Relaxed surfaces of Re3TaN6 (P63/mcm)

Miller indices refer to the conventional cell with roughly a = 4.9 Å, c = 10.4 Å. A slab's termination, or an adsorbate's site, needn't be the most stable one. Unless it was free, the lattice is the bulk crystal's, which may come from another functional.

A (11-22) slab with N8ReTa beyond the crystal's formula (N62Re28Ta10), relaxed in r2SCAN:
100
Lattice="8.5755 0 0 0 11.4959 0 0 0 26.4259" pbc="T T F"
N 7.148 8.137 7.539
N 1.405 8.188 7.56
N 2.957 -0.001 7.947
N 8.502 11.201 7.951
Ta 8.523 9.252 8.485
N 0.002 5.397 8.63
Re 1.553 6.746 8.6
Re 7.006 6.686 8.605
N 5.625 1.897 8.69
N 2.837 5.131 8.697
N 5.747 5.191 8.72
N 0.035 2.02 8.875
Ta 4.133 3.558 8.933
Re 1.482 0.558 8.995
N 2.867 2.155 9.026
Re 7.07 0.63 9.127
Re 4.26 0.557 9.18
N 0.003 7.499 9.743
N 2.82 7.399 9.874
N 5.809 7.424 9.909
N 1.372 10.248 9.985
N 7.139 10.243 9.998
N 4.291 10.145 10.1
Re 0.008 5.588 10.603
Ta 0.002 2.493 10.729
Re 2.851 5.525 10.691
Re 5.76 5.532 10.706
N 4.307 4.075 10.836
N 1.372 4.07 10.914
N 7.212 4.057 10.909
Ta 4.299 8.158 10.855
N 1.372 0.954 11.054
N 7.17 0.984 11.113
N 4.28 0.971 11.186
Re 8.548 10.945 11.323
Re 2.816 10.99 11.3
Re 5.74 11 11.312
N 4.297 6.335 11.934
N 1.389 6.33 11.968
N 7.203 6.323 11.977
N 8.568 9.111 12.275
N 2.901 9.193 12.268
N 5.657 9.195 12.28
Re 1.442 4.51 12.915
Re 4.297 4.504 12.852
Re 7.146 4.501 12.922
N 2.878 3.018 13.091
N 5.711 3.009 13.104
N 0.009 3.077 13.073
Ta 4.288 1.483 13.213
Ta 0 7.231 13.213
N 5.697 11.444 13.335
N 2.865 11.453 13.322
N 8.566 11.385 13.353
Re 1.429 9.961 13.504
Re 7.133 9.952 13.511
Re 4.279 9.958 13.574
N 2.919 5.267 14.146
N 5.674 5.27 14.158
N 0.007 5.351 14.151
N 1.373 8.14 14.449
N 4.279 8.128 14.491
N 7.187 8.133 14.458
Re 0.028 3.517 15.103
Re 2.836 3.463 15.114
Re 5.76 3.473 15.126
N 4.295 1.995 15.24
N 1.406 1.983 15.313
N 7.203 2.013 15.371
N 1.364 10.406 15.516
N 7.203 10.393 15.512
Ta 4.277 6.305 15.571
N 4.269 10.387 15.59
Ta 8.573 0.473 15.697
Re 2.816 8.931 15.72
Re 5.725 8.937 15.735
Re 8.568 8.875 15.823
N 4.285 4.318 16.326
N 1.436 4.219 16.428
N 7.203 4.214 16.441
N 2.766 7.039 16.516
N 5.755 7.064 16.552
N 8.573 6.963 16.683
Re 4.315 2.409 17.246
Re 1.505 2.337 17.299
N 5.709 0.812 17.4
Re 7.093 2.408 17.431
Ta 4.442 10.905 17.492
N 8.54 0.947 17.55
N 2.951 1.07 17.736
N 2.829 9.272 17.706
N 5.739 9.332 17.729
Re 7.022 7.717 17.826
Re 1.569 7.777 17.821
N 8.574 9.066 17.796
Ta 0.052 5.21 17.941
N 5.619 2.968 18.479
N 0.074 3.262 18.475
N 1.428 6.326 18.886
N 7.17 6.274 18.865

A (11-22) slab with N12Re6 beyond the crystal's formula (N60Re30Ta8), relaxed in r2SCAN:
98
Lattice="8.5755 0 0 0 11.4959 0 0 0 25.7842" pbc="T T F"
N 1.486 1.441 6.562
N 7.09 1.441 6.562
N 4.288 2.974 7.549
Re 0 1.527 7.683
N 4.288 7.394 7.685
Re 2.814 1.677 7.819
Re 5.761 1.677 7.819
N 1.35 8.264 8.314
N 7.225 8.264 8.314
N 0 11.279 8.652
N 2.89 11.394 8.671
N 5.686 11.394 8.671
Re 4.288 6.718 9.211
N 0 5.374 9.338
Re 1.458 6.781 9.332
Re 7.117 6.781 9.332
Ta 0 9.3 9.271
Ta 4.288 3.682 9.418
N 2.871 5.196 9.418
N 5.704 5.196 9.418
N 0 2.094 9.669
N 2.918 2.097 9.8
N 5.658 2.097 9.8
Re 1.484 0.605 9.936
Re 7.092 0.605 9.936
Re 4.288 0.547 9.975
N 0 7.525 10.534
N 2.87 7.444 10.58
N 5.706 7.444 10.58
N 1.38 10.256 10.82
N 7.195 10.256 10.82
N 4.288 10.164 10.89
Re 0 5.607 11.358
Re 2.838 5.568 11.483
Re 5.737 5.568 11.483
Ta 0 2.555 11.64
N 1.394 4.091 11.639
N 4.288 4.136 11.612
N 7.182 4.091 11.639
Ta 4.288 8.278 11.727
N 1.391 1.004 11.949
N 7.184 1.004 11.949
N 4.288 0.938 12.018
Re 0 10.986 12.146
Re 2.826 10.998 12.119
Re 5.75 10.998 12.119
N 1.38 6.344 12.718
N 7.196 6.344 12.718
N 4.288 6.384 12.717
N 0 9.144 13.067
N 2.908 9.185 13.066
N 5.667 9.185 13.066
Re 4.288 4.543 13.638
Re 1.462 4.53 13.665
Re 7.113 4.53 13.665
N 2.896 3.029 13.835
N 5.679 3.029 13.835
N 0 3.095 13.766
Ta 4.288 1.477 14.144
Ta 0 7.25 14.057
N 2.894 11.437 14.145
N 5.682 11.437 14.145
N 0 11.393 14.172
Re 1.449 9.961 14.302
Re 7.126 9.961 14.302
Re 4.288 9.922 14.426
N 0 5.365 14.894
N 2.908 5.273 14.965
N 5.668 5.273 14.965
N 1.418 8.085 15.204
N 7.157 8.085 15.204
N 4.288 8.004 15.251
Re 2.804 3.428 15.848
Re 5.771 3.428 15.848
Re 0 3.485 15.809
N 1.37 1.936 15.984
N 7.205 1.936 15.984
N 4.288 1.938 16.115
Ta 0 0.351 16.366
N 4.288 10.155 16.446
N 1.417 10.332 16.366
N 7.159 10.332 16.366
Ta 4.288 6.228 16.513
Re 2.83 8.747 16.452
Re 5.746 8.747 16.452
Re 0 8.81 16.573
N 1.398 4.135 17.113
N 7.178 4.135 17.113
N 4.288 4.25 17.132
N 2.938 7.264 17.471
N 5.638 7.264 17.471
Re 1.473 2.356 17.965
Re 7.102 2.356 17.965
Re 4.288 2.506 18.101
N 0 8.135 18.099
N 0 1.058 18.235
N 2.802 2.592 19.222
N 5.773 2.592 19.222

A (11-22) slab with N6ReTa beyond the crystal's formula (N60Re28Ta10), relaxed in r2SCAN:
98
Lattice="8.5755 0 0 0 11.4959 0 0 0 26.4259" pbc="T T F"
N 1.419 8.203 7.557
N 7.157 8.203 7.557
N 0 11.26 7.983
Ta 0 9.297 8.514
N 0 5.402 8.621
Re 1.556 6.745 8.581
Re 7.02 6.745 8.581
N 2.928 1.907 8.664
N 5.648 1.907 8.664
N 2.834 5.086 8.699
N 5.742 5.086 8.699
N 0 2.081 8.901
Ta 4.288 3.726 8.896
Re 1.49 0.638 9.109
Re 7.086 0.638 9.109
Re 4.288 0.611 9.281
N 0 7.504 9.715
N 2.834 7.378 9.843
N 5.742 7.378 9.843
N 1.422 10.244 9.982
N 7.153 10.244 9.982
N 4.288 10.165 10.083
Re 0 5.593 10.585
Re 2.815 5.52 10.7
Re 5.76 5.52 10.7
Ta 0 2.52 10.754
N 4.288 4.054 10.821
Ta 4.288 8.161 10.85
N 1.366 4.061 10.911
N 7.21 4.061 10.911
N 1.39 0.964 11.1
N 7.186 0.964 11.1
N 4.288 0.977 11.199
Re 0 10.935 11.308
Re 2.829 10.981 11.316
Re 5.747 10.981 11.316
N 4.288 6.342 11.911
N 1.38 6.34 11.961
N 7.196 6.34 11.961
N 0 9.109 12.269
N 2.913 9.179 12.276
N 5.662 9.179 12.276
Re 4.288 4.517 12.835
Re 1.434 4.516 12.92
Re 7.141 4.516 12.92
N 2.876 3.027 13.092
N 5.7 3.027 13.092
N 0 3.087 13.091
Ta 4.288 1.483 13.213
Ta 0 7.231 13.213
N 0 11.376 13.335
N 2.876 11.435 13.334
N 5.7 11.435 13.334
Re 1.434 9.947 13.506
Re 7.141 9.947 13.506
Re 4.288 9.946 13.591
N 2.913 5.284 14.15
N 5.662 5.284 14.15
N 0 5.354 14.156
N 1.38 8.123 14.465
N 4.288 8.121 14.515
N 7.196 8.123 14.465
Re 0 3.527 15.118
Re 2.829 3.482 15.109
Re 5.747 3.482 15.109
N 4.288 1.99 15.227
N 1.39 2.003 15.325
N 7.186 2.003 15.325
N 1.366 10.402 15.515
N 7.21 10.402 15.515
Ta 4.288 6.301 15.576
N 4.288 10.408 15.605
Ta 0 0.447 15.672
Re 2.815 8.942 15.726
Re 5.76 8.942 15.726
Re 0 8.87 15.841
N 4.288 4.298 16.343
N 1.422 4.219 16.444
N 7.153 4.219 16.444
N 2.834 7.084 16.583
N 5.742 7.084 16.583
N 0 6.958 16.711
Re 4.288 2.355 17.145
Re 1.49 2.329 17.316
Re 7.086 2.329 17.316
N 0 0.886 17.525
Ta 4.288 10.737 17.53
N 2.834 9.377 17.726
N 5.742 9.377 17.726
N 2.928 1.06 17.762
N 5.648 1.06 17.762
Re 1.556 7.717 17.845
Re 7.02 7.717 17.845
N 0 9.061 17.805
Ta 0 5.165 17.912
N 0 3.202 18.443
N 1.419 6.26 18.869
N 7.157 6.26 18.869

A (11-22) slab with N2 beyond the crystal's formula (N62Re30Ta10), relaxed in r2SCAN:
102
Lattice="8.5755 0 0 0 11.4959 0 0 0 26.4259" pbc="T T F"
N 1.393 8.246 7.529
N 7.228 8.196 7.465
N 8.48 11.25 7.945
N 2.955 11.48 7.95
N 0.008 5.442 8.526
Re 7.031 6.784 8.544
Ta 0.018 9.295 8.473
N 2.929 5.151 8.604
N 5.695 5.177 8.631
Re 1.566 6.755 8.554
N 5.63 1.905 8.719
Re 4.3 6.657 8.694
N 0.008 2.038 8.898
Ta 4.219 3.394 8.948
Re 1.451 0.59 9.015
N 2.838 2.141 9.022
Re 7.08 0.634 9.14
Re 4.227 0.525 9.171
N 8.564 7.537 9.711
N 2.83 7.391 9.894
N 5.767 7.415 9.895
N 7.151 10.249 10.008
N 1.364 10.257 9.987
N 4.307 10.17 10.077
Re 0.006 5.615 10.532
Re 2.845 5.493 10.711
Re 5.767 5.52 10.71
Ta 0.002 2.517 10.762
N 4.329 4.044 10.825
N 1.37 4.081 10.871
N 7.215 4.079 10.871
Ta 4.291 8.364 10.919
N 1.368 0.972 11.073
N 7.172 1.008 11.133
N 4.281 0.955 11.197
Re 2.779 10.999 11.305
Re 5.781 11.018 11.328
Re 8.55 10.961 11.324
N 1.376 6.337 11.931
N 4.3 6.322 11.907
N 7.211 6.329 11.943
N 8.566 9.12 12.29
N 2.889 9.19 12.285
N 5.667 9.191 12.298
Re 4.303 4.503 12.822
Re 1.437 4.512 12.893
Re 7.152 4.503 12.904
N 2.879 3.019 13.069
N 5.714 3.008 13.095
N 0.01 3.076 13.059
Ta 4.288 1.483 13.213
Ta 0 7.231 13.213
N 2.861 11.455 13.331
N 5.696 11.443 13.357
N 8.565 11.387 13.367
Re 1.423 9.96 13.522
Re 7.139 9.95 13.533
Re 4.273 9.96 13.604
N 0.01 5.342 14.135
N 2.909 5.272 14.128
N 5.687 5.273 14.141
N 1.365 8.134 14.483
N 4.275 8.141 14.518
N 7.2 8.126 14.495
Re 2.794 3.445 15.098
Re 0.026 3.502 15.102
Re 5.796 3.464 15.121
N 4.294 2.011 15.229
N 1.403 1.959 15.293
N 7.207 1.995 15.353
Ta 4.284 6.098 15.507
N 1.361 10.384 15.554
N 4.247 10.419 15.6
N 7.206 10.381 15.555
Ta 8.574 0.45 15.664
Re 2.808 8.942 15.716
Re 5.731 8.969 15.715
Re 8.569 8.847 15.894
N 4.268 4.292 16.349
N 1.424 4.213 16.418
N 7.211 4.206 16.438
N 2.809 7.047 16.53
N 5.746 7.072 16.532
N 0.012 6.926 16.714
Re 1.496 2.332 17.285
Re 4.348 2.442 17.255
N 5.737 0.826 17.404
Re 7.125 2.376 17.411
N 8.568 0.929 17.528
Ta 4.356 11.069 17.478
N 2.946 1.061 17.707
Re 4.276 7.805 17.732
N 2.881 9.286 17.795
N 5.647 9.312 17.822
Re 1.544 7.678 17.882
Re 7.01 7.708 17.872
N 8.567 9.021 17.9
Ta 8.557 5.168 17.953
N 5.621 2.983 18.476
N 0.095 3.213 18.481
N 7.183 6.217 18.896
N 1.348 6.266 18.961

A (11-22) slab with N10Re6 beyond the crystal's formula (N58Re30Ta8), relaxed in r2SCAN:
96
Lattice="8.5755 0 0 0 11.4959 0 0 0 25.7842" pbc="T T F"
N 1.486 1.415 6.569
N 7.09 1.415 6.569
N 4.288 2.952 7.546
Re 0 1.495 7.688
Re 2.819 1.653 7.825
Re 5.756 1.653 7.825
N 1.366 8.234 8.265
N 7.209 8.234 8.265
N 0 11.259 8.681
N 2.89 11.376 8.68
N 5.685 11.376 8.68
Ta 0 9.217 9.227
N 0 5.436 9.288
Re 1.548 6.754 9.321
Re 7.028 6.754 9.321
Ta 4.288 3.673 9.417
N 2.843 5.167 9.393
N 5.732 5.167 9.393
Re 4.288 6.648 9.437
N 0 2.078 9.663
N 2.918 2.086 9.798
N 5.658 2.086 9.798
Re 1.481 0.591 9.948
Re 7.094 0.591 9.948
Re 4.288 0.542 9.983
N 0 7.538 10.482
N 2.826 7.436 10.647
N 5.75 7.436 10.647
N 1.384 10.25 10.834
N 7.191 10.25 10.834
N 4.288 10.168 10.89
Re 0 5.615 11.317
Re 2.834 5.554 11.493
Re 5.742 5.554 11.493
Ta 0 2.553 11.636
N 1.383 4.091 11.617
N 4.288 4.126 11.608
N 7.192 4.091 11.617
Ta 4.288 8.31 11.754
N 4.288 0.95 12.025
N 1.394 1.006 11.957
N 7.181 1.006 11.957
Re 2.832 11.005 12.131
Re 5.744 11.005 12.131
Re 0 10.985 12.152
N 1.369 6.337 12.692
N 7.207 6.337 12.692
N 4.288 6.38 12.71
N 0 9.149 13.074
N 2.919 9.191 13.092
N 5.656 9.191 13.092
Re 4.288 4.544 13.632
Re 1.456 4.524 13.653
Re 7.12 4.524 13.653
N 2.894 3.027 13.828
N 5.682 3.027 13.828
N 0 3.083 13.759
Ta 0 7.219 14.031
Ta 4.288 1.48 14.148
N 0 11.403 14.176
N 2.905 11.438 14.167
N 5.671 11.438 14.167
Re 1.454 9.974 14.291
Re 7.121 9.974 14.291
Re 4.288 9.914 14.467
N 0 5.361 14.894
N 2.903 5.279 14.951
N 5.672 5.279 14.951
N 1.462 8.093 15.137
N 7.113 8.093 15.137
N 4.288 7.991 15.302
Re 2.807 3.442 15.836
Re 5.769 3.442 15.836
Re 0 3.491 15.801
N 1.37 1.947 15.986
N 7.205 1.947 15.986
N 4.288 1.955 16.121
Re 0 8.881 16.347
Ta 0 0.36 16.368
N 1.445 10.362 16.391
N 7.131 10.362 16.391
Re 2.74 8.775 16.463
Re 5.836 8.775 16.463
N 4.288 10.093 16.496
Ta 4.288 6.312 16.557
N 1.397 4.153 17.104
N 7.178 4.153 17.104
N 4.288 4.27 17.103
N 2.921 7.295 17.52
N 5.654 7.295 17.52
Re 1.469 2.38 17.96
Re 7.107 2.38 17.96
Re 4.288 2.537 18.096
N 0 1.081 18.238
N 2.802 2.618 19.215
N 5.773 2.618 19.215

A (11-22) slab with N6 beyond the crystal's formula (N66Re30Ta10), relaxed in r2SCAN:
106
Lattice="8.5755 0 0 0 11.4959 0 0 0 26.5804" pbc="T T F"
N 0 6.263 6.995
N 2.942 7.146 7.623
N 5.634 7.146 7.623
N 4.288 10.14 7.958
N 1.412 10.404 7.953
N 7.164 10.404 7.953
Re 0 5.644 8.546
Re 2.829 5.705 8.65
Re 5.747 5.705 8.65
Ta 4.288 8.305 8.597
N 1.377 4.112 8.74
N 7.199 4.112 8.74
N 4.288 4.282 8.667
N 4.288 0.916 8.958
Ta 0 2.355 9.043
N 1.365 1.025 9.09
N 7.211 1.025 9.09
Re 2.767 10.995 9.073
Re 5.808 10.995 9.073
Re 0 10.946 9.156
N 1.437 6.357 9.907
N 4.288 6.421 9.866
N 7.138 6.357 9.907
N 2.906 9.188 10.068
N 5.67 9.188 10.068
N 0 9.086 10.16
Re 4.288 4.514 10.662
Ta 4.288 1.406 10.798
Re 1.456 4.473 10.789
Re 7.12 4.473 10.789
N 0 3.024 10.939
N 2.906 3.001 10.968
N 5.67 3.001 10.968
Ta 0 7.228 10.985
N 2.902 11.41 11.15
N 5.674 11.41 11.15
N 0 11.369 11.258
Re 1.486 9.94 11.372
Re 4.288 9.895 11.43
Re 7.09 9.94 11.372
N 0 5.28 12.016
N 2.906 5.262 12.039
N 5.67 5.262 12.039
N 1.398 8.124 12.347
N 7.178 8.124 12.347
N 4.288 8.051 12.369
Re 0 3.444 12.94
Re 2.854 3.435 12.983
Re 5.722 3.435 12.983
N 4.288 2.004 13.121
N 1.415 1.948 13.18
N 7.16 1.948 13.18
Ta 0 0.417 13.29
Ta 4.288 6.165 13.29
N 1.415 10.382 13.401
N 7.16 10.382 13.401
N 4.288 10.327 13.46
Re 0 8.887 13.641
Re 2.854 8.895 13.598
Re 5.722 8.895 13.598
N 1.398 4.206 14.233
N 7.178 4.206 14.233
N 4.288 4.279 14.211
N 2.906 7.068 14.541
N 5.67 7.068 14.541
N 0 7.05 14.565
Re 1.486 2.39 15.209
Re 4.288 2.435 15.15
Re 7.09 2.39 15.209
N 0 0.961 15.322
N 2.902 0.92 15.43
N 5.674 0.92 15.43
Ta 0 5.102 15.596
N 0 9.306 15.641
N 2.906 9.329 15.612
N 5.67 9.329 15.612
Re 1.456 7.858 15.791
Re 7.12 7.858 15.791
Ta 4.288 10.924 15.782
Re 4.288 7.816 15.918
N 0 3.245 16.42
N 2.906 3.143 16.512
N 5.67 3.143 16.512
N 4.288 5.909 16.715
N 1.437 5.973 16.674
N 7.138 5.973 16.674
Re 0 1.385 17.424
Re 2.767 1.335 17.507
Re 5.808 1.335 17.507
Ta 0 9.975 17.537
N 1.365 11.305 17.49
N 7.211 11.305 17.49
N 4.288 11.414 17.622
N 1.377 8.218 17.841
N 7.199 8.218 17.841
Re 2.829 6.625 17.931
Re 5.747 6.625 17.931
N 4.288 8.048 17.913
Ta 4.288 4.025 17.983
Re 0 6.686 18.035
N 1.412 1.926 18.627
N 7.164 1.926 18.627
N 4.288 2.19 18.622
N 2.942 5.184 18.958
N 5.634 5.184 18.958
N 0 6.067 19.586

A (11-22) slab with N10ReTa beyond the crystal's formula (N64Re28Ta10), relaxed in r2SCAN:
102
Lattice="8.5755 0 0 0 11.4959 0 0 0 26.4259" pbc="T T F"
N 1.413 8.112 7.542
N 7.162 8.112 7.542
N 0 11.115 7.914
N 2.873 11.456 7.868
N 5.703 11.456 7.868
Ta 0 9.22 8.472
N 0 5.394 8.634
Re 1.572 6.694 8.623
Re 7.003 6.694 8.623
N 2.83 5.173 8.729
N 5.746 5.173 8.729
N 0 1.946 8.855
Re 1.524 0.524 8.982
Re 7.051 0.524 8.982
N 2.946 2.098 9.005
N 5.63 2.098 9.005
Ta 4.288 3.493 8.958
Re 4.288 0.539 9.095
N 0 7.482 9.765
N 2.788 7.417 9.907
N 5.787 7.417 9.907
N 1.391 10.238 9.991
N 7.184 10.238 9.991
N 4.288 10.142 10.095
Re 0 5.574 10.626
Ta 0 2.452 10.687
Re 2.837 5.526 10.717
Re 5.739 5.526 10.717
N 1.37 4.056 10.916
N 4.288 4.086 10.866
N 7.205 4.056 10.916
Ta 4.288 8.164 10.862
N 1.388 0.97 11.054
N 7.187 0.97 11.054
N 4.288 0.952 11.179
Re 0 10.952 11.335
Re 2.823 11.002 11.288
Re 5.753 11.002 11.288
N 1.384 6.319 11.983
N 4.288 6.333 11.954
N 7.191 6.319 11.983
N 0 9.113 12.274
N 2.902 9.202 12.263
N 5.673 9.202 12.263
Re 1.431 4.496 12.921
Re 4.288 4.499 12.873
Re 7.145 4.496 12.921
N 2.868 3.007 13.111
N 5.707 3.007 13.111
N 0 3.065 13.063
Ta 4.288 1.483 13.213
Ta 0 7.231 13.213
N 2.868 11.456 13.314
N 5.707 11.456 13.314
N 0 11.398 13.363
Re 1.431 9.966 13.505
Re 7.145 9.966 13.505
Re 4.288 9.964 13.552
N 0 5.35 14.152
N 2.902 5.261 14.163
N 5.673 5.261 14.163
N 1.384 8.144 14.443
N 7.191 8.144 14.443
N 4.288 8.129 14.472
Re 0 3.51 15.091
Re 2.823 3.461 15.138
Re 5.753 3.461 15.138
N 4.288 2.015 15.247
N 1.388 1.997 15.372
N 7.187 1.997 15.372
N 1.37 10.406 15.51
N 7.205 10.406 15.51
Ta 4.288 6.299 15.564
N 4.288 10.377 15.56
Ta 0 0.515 15.739
Re 2.837 8.937 15.709
Re 5.739 8.937 15.709
Re 0 8.888 15.8
N 4.288 4.32 16.331
N 1.391 4.225 16.435
N 7.184 4.225 16.435
N 2.788 7.046 16.519
N 5.787 7.046 16.519
N 0 6.981 16.661
Re 4.288 2.428 17.331
N 2.946 0.869 17.421
N 5.63 0.869 17.421
Re 1.524 2.443 17.444
Re 7.051 2.443 17.444
Ta 4.288 10.97 17.468
N 0 1.021 17.571
N 2.83 9.29 17.697
N 5.746 9.29 17.697
Re 1.572 7.769 17.803
Re 7.003 7.769 17.803
N 0 9.069 17.792
Ta 0 5.243 17.954
N 0 3.348 18.512
N 2.873 3.006 18.558
N 5.703 3.006 18.558
N 1.413 6.351 18.883
N 7.162 6.351 18.883

A (11-22) slab with N4 beyond the crystal's formula (N64Re30Ta10), relaxed in r2SCAN:
104
Lattice="8.5755 0 0 0 11.4959 0 0 0 26.5804" pbc="T T F"
N 0.041 6.368 6.939
N 4.766 6.87 7.545
N 4.267 10.091 7.976
N 1.401 10.388 7.962
N 7.159 10.389 7.956
Re 0.024 5.669 8.46
Re 5.612 5.605 8.621
N 1.378 4.133 8.67
N 7.204 4.126 8.697
Re 2.983 5.615 8.731
N 4.343 4.138 8.777
Ta 4.292 8.346 8.835
N 4.281 0.891 8.954
Ta 0.005 2.362 9.019
N 1.368 1.026 9.069
N 7.203 1.028 9.065
Re 2.753 10.986 9.077
Re 5.806 10.985 9.067
Re 8.568 10.955 9.16
N 1.45 6.407 9.8
N 7.133 6.368 9.773
N 4.341 6.37 9.973
N 2.883 9.165 10.092
N 5.675 9.158 10.077
N 8.564 9.099 10.176
Re 1.461 4.503 10.739
Re 7.126 4.491 10.744
Ta 4.284 1.39 10.801
Re 4.323 4.5 10.76
N 0.012 3.053 10.906
Ta 8.569 7.198 10.926
N 2.905 3.006 10.967
N 5.701 2.994 10.98
N 2.895 11.414 11.157
N 5.667 11.409 11.153
N 8.564 11.367 11.263
Re 1.475 9.938 11.378
Re 7.077 9.935 11.382
Re 4.28 9.894 11.458
N 0.007 5.305 11.971
N 2.889 5.273 12.044
N 5.716 5.27 12.067
N 1.373 8.116 12.334
N 7.185 8.114 12.34
N 4.286 8.051 12.391
Re 0.006 3.472 12.922
Re 2.839 3.443 12.969
Re 5.751 3.439 12.981
N 4.291 2.012 13.099
N 1.408 1.961 13.17
N 7.179 1.963 13.174
Ta 0 0.417 13.29
Ta 4.288 6.165 13.29
N 1.397 10.368 13.407
N 7.168 10.369 13.411
N 4.285 10.318 13.481
Re 2.825 8.891 13.599
Re 5.737 8.887 13.611
Re 8.569 8.858 13.659
N 1.391 4.216 14.24
N 7.202 4.214 14.246
N 4.289 4.279 14.189
N 2.859 7.06 14.514
N 5.687 7.057 14.536
N 8.568 7.025 14.609
Re 4.295 2.436 15.122
Re 1.498 2.395 15.198
Re 7.1 2.393 15.202
N 0.011 0.963 15.317
N 2.908 0.921 15.427
N 5.68 0.916 15.423
N 2.875 9.337 15.6
N 5.67 9.325 15.614
Ta 0.007 5.132 15.654
N 8.564 9.278 15.674
Re 1.449 7.839 15.836
Re 4.253 7.831 15.82
Re 7.115 7.827 15.841
Ta 4.292 10.94 15.779
N 0.011 3.231 16.404
N 2.901 3.172 16.503
N 5.693 3.165 16.488
N 4.234 5.961 16.608
N 7.125 5.923 16.781
N 1.442 5.962 16.807
Re 0.008 1.376 17.421
Re 2.769 1.345 17.514
Re 5.822 1.344 17.503
N 1.372 11.302 17.515
N 7.207 11.304 17.511
Ta 8.571 9.968 17.562
N 4.294 11.439 17.627
Ta 4.283 3.984 17.746
Re 5.592 6.715 17.849
N 4.233 8.192 17.804
N 1.371 8.204 17.883
N 7.197 8.197 17.91
Re 2.964 6.725 17.959
Re 8.551 6.661 18.121
N 1.416 1.941 18.624
N 7.175 1.942 18.619
N 4.309 2.24 18.605
N 3.81 5.46 19.036
N 8.534 5.962 19.641
